Relaxed structures from a DFT study of SiF2 adsorbed on bare Cu(111)

They can include metastable forms and reference structures, such as a clean host or a free molecule. Learned potentials proposed many of the starting structures, and made any amorphous part.

A slab (Cu64F2Si), relaxed in rev-vdW-DF2 with the first 32 atoms held:
67
Lattice="10.204 0 0 -5.102 8.8369 0 0 0 23.3059" pbc="T T F"
Cu 0 1.473 5.066
Cu 2.551 1.473 5.066
Cu 5.102 1.473 5.066
Cu 7.653 1.473 5.066
Cu -1.276 3.682 5.066
Cu 1.276 3.682 5.066
Cu 3.826 3.682 5.066
Cu 6.378 3.682 5.066
Cu -2.551 5.891 5.066
Cu 0 5.891 5.066
Cu 2.551 5.891 5.066
Cu 5.102 5.891 5.066
Cu -3.826 8.1 5.066
Cu -1.276 8.1 5.066
Cu 1.276 8.1 5.066
Cu 3.826 8.1 5.066
Cu 1.276 0.737 7.15
Cu 3.826 0.737 7.15
Cu 6.378 0.737 7.15
Cu 8.928 0.737 7.15
Cu 0 2.946 7.15
Cu 2.551 2.946 7.15
Cu 5.102 2.946 7.15
Cu 7.653 2.946 7.15
Cu -1.276 5.155 7.15
Cu 1.276 5.155 7.15
Cu 3.826 5.155 7.15
Cu 6.378 5.155 7.15
Cu -2.551 7.364 7.15
Cu 0 7.364 7.15
Cu 2.552 7.364 7.15
Cu 5.102 7.364 7.15
Cu 2.522 0.017 9.22
Cu 5.074 0.014 9.216
Cu 7.612 0.019 9.221
Cu 10.169 0.022 9.216
Cu 1.239 2.228 9.217
Cu 3.793 2.228 9.219
Cu 6.346 2.229 9.221
Cu 8.894 2.229 9.217
Cu -0.037 4.444 9.221
Cu 2.51 4.442 9.223
Cu 5.067 4.438 9.221
Cu 7.62 4.436 9.221
Cu -1.302 6.645 9.216
Cu 1.237 6.65 9.197
Cu 6.344 6.647 9.219
Cu 3.785 6.651 9.223
Cu -0.043 1.497 11.284
Cu 2.507 1.498 11.275
Cu 5.061 1.507 11.281
Cu 7.615 1.508 11.291
Cu -1.325 3.697 11.291
Cu 1.23 3.698 11.281
Cu 3.784 3.705 11.278
Cu 6.332 3.708 11.285
Cu -2.601 5.91 11.281
Cu -0.064 5.881 11.304
Cu 2.514 5.912 11.279
Cu 5.061 5.916 11.278
Cu -3.87 8.126 11.275
Cu -1.324 8.128 11.279
Cu 3.79 8.132 11.281
Cu 1.253 8.161 11.304
Si 0.56 7.04 13.184
F 1.633 6.419 14.21
F -0.523 7.666 14.197

A slab (Cu64F2Si), relaxed in vdW-DF2 with the first 32 atoms held:
67
Lattice="10.6168 0 0 -5.3084 9.1944 0 0 0 24.2489" pbc="T T F"
Cu 0 1.533 5.271
Cu 2.655 1.533 5.271
Cu 5.308 1.533 5.271
Cu 7.963 1.533 5.271
Cu -1.327 3.831 5.271
Cu 1.327 3.831 5.271
Cu 3.981 3.831 5.271
Cu 6.636 3.831 5.271
Cu -2.655 6.13 5.271
Cu 0 6.13 5.271
Cu 2.655 6.13 5.271
Cu 5.308 6.13 5.271
Cu -3.981 8.428 5.271
Cu -1.327 8.428 5.271
Cu 1.327 8.428 5.271
Cu 3.981 8.428 5.271
Cu 1.327 0.766 7.439
Cu 3.981 0.766 7.439
Cu 6.636 0.766 7.439
Cu 9.289 0.766 7.439
Cu 0 3.065 7.439
Cu 2.655 3.065 7.439
Cu 5.308 3.065 7.439
Cu 7.963 3.065 7.439
Cu -1.327 5.363 7.439
Cu 1.327 5.363 7.439
Cu 3.981 5.363 7.439
Cu 6.636 5.363 7.439
Cu -2.655 7.662 7.439
Cu 0 7.662 7.439
Cu 2.655 7.662 7.439
Cu 5.308 7.662 7.439
Cu 2.624 0.017 9.576
Cu 5.295 0.003 9.597
Cu 7.918 0.01 9.607
Cu 10.583 0.022 9.582
Cu 1.291 2.317 9.582
Cu 3.954 2.312 9.586
Cu 6.612 2.315 9.59
Cu 9.259 2.316 9.586
Cu -0.032 4.631 9.607
Cu 2.619 4.611 9.584
Cu 5.282 4.612 9.59
Cu 7.936 4.609 9.59
Cu -1.337 6.906 9.597
Cu 1.293 6.915 9.584
Cu 3.951 6.919 9.584
Cu 6.61 6.913 9.586
Cu -0.034 1.552 11.745
Cu 2.613 1.558 11.734
Cu 5.277 1.565 11.736
Cu 1.296 3.836 11.738
Cu 3.957 3.839 11.738
Cu 6.603 3.85 11.749
Cu -2.698 6.141 11.736
Cu 2.668 6.121 11.698
Cu 5.289 6.146 11.738
Cu -4.025 8.451 11.734
Cu -1.406 8.473 11.702
Cu 3.961 8.453 11.738
Cu 7.938 1.564 11.754
Cu -1.367 3.836 11.754
Cu -0.064 6.095 11.826
Cu 1.325 8.5 11.826
Si 0.618 7.304 13.731
F 1.706 6.671 14.758
F -0.478 7.934 14.752
